Relaxed crystal structures

CaAg6Al6 (Immm), relaxed in r2SCAN:
{"group": "Immm", "cell": {"a": 5.373, "b": 9.054, "c": 9.379}, "sites": [["Ca", "2a", 0, 0, 0], ["Ag", "4g", 0, 0.3385, 0], ["Ag", "4i", 0, 0, 0.346], ["Ag", "4j", 0.5, 0, 0.194], ["Al", "4h", 0, 0.2676, 0.5], ["Al", "8k", 0.25, 0.25, 0.25]]}

Hf2AlC (P63/mmc), relaxed in LDA:
{"group": "P6_3/mmc", "cell": {"a": 3.219, "c": 14.175}, "sites": [["Hf", "4f", "1/3", "2/3", 0.5868], ["Al", "2c", "1/3", "2/3", 0.25], ["C", "2a", 0, 0, 0]]}

Th3Ru2Al4 (P-62m), relaxed in r2SCAN:
{"group": "P-62m", "cell": {"a": 7.357, "c": 4.054}, "sites": [["Th", "3f", 0.4252, 0, 0], ["Ru", "2d", "1/3", "2/3", 0.5], ["Al", "1a", 0, 0, 0], ["Al", "3g", 0.756, 0, 0.5]]}
